Relaxed structures: I4/mmm Cs2HgO2(001) on P42/mnm MgF2(100)

3 cells of Cs2HgO2(001) on 4 of MgF2(100), with [1-10] along [001]; the film is strained by −0.8% and −1.8% in the plane and +1.2% along its normal. The learned potential PET-MAD placed the film on the substrate, for up to three pairs of terminations. DFT then relaxed up to 6 Å on each side of the interface, with the rest of the substrate held and the rest of the film rigid, and the same atoms of each slab alone.

The strained slab of I4/mmm Cs2HgO2(001) alone (18 Cs, 9 Hg and 18 O atoms), relaxed in r2SCAN+rVV10:
45
Lattice="-6.0533 0 0 -3.0267 -9.1727 0 0 0 33.6" pbc="T T F"
Cs -3.031 -0.683 6.95
Cs -3.032 -6.797 6.952
Cs -6.059 -3.74 6.952
O -6.056 -6.796 7.478
O -3.03 -3.738 7.479
O -6.058 -0.681 7.477
Hg -6.061 -6.8 9.444
Hg -3.034 -3.742 9.445
Hg -6.061 -0.685 9.443
O -6.066 -6.803 11.411
O -3.039 -3.745 11.411
O -6.064 -0.689 11.41
Cs -3.036 -6.802 11.879
Cs -6.062 -3.744 11.879
Cs -3.036 -0.687 11.879
Cs -6.063 -6.802 14.372
Cs -3.037 -3.744 14.372
Cs -6.063 -0.686 14.372
O -3.038 -6.804 14.829
O -6.064 -3.747 14.829
O -3.038 -0.689 14.829
Hg -3.038 -6.804 16.813
Hg -6.065 -3.747 16.813
Hg -3.038 -0.689 16.813
O -3.039 -6.805 18.797
O -6.065 -3.748 18.797
O -3.039 -0.69 18.797
Cs -6.062 -6.802 19.254
Cs -3.036 -3.744 19.254
Cs -6.062 -0.687 19.254
Cs -3.037 -6.802 21.747
Cs -6.063 -3.744 21.747
Cs -3.037 -0.686 21.747
O -6.064 -6.804 22.205
O -3.038 -3.747 22.205
O -6.064 -0.689 22.205
Hg -6.062 -6.801 24.173
Hg -3.035 -3.743 24.173
Hg -6.062 -0.686 24.173
O -6.057 -6.798 26.138
O -3.031 -3.741 26.138
O -6.057 -0.683 26.138
Cs -3.032 -6.798 26.739
Cs -6.058 -3.74 26.739
Cs -3.032 -0.683 26.739
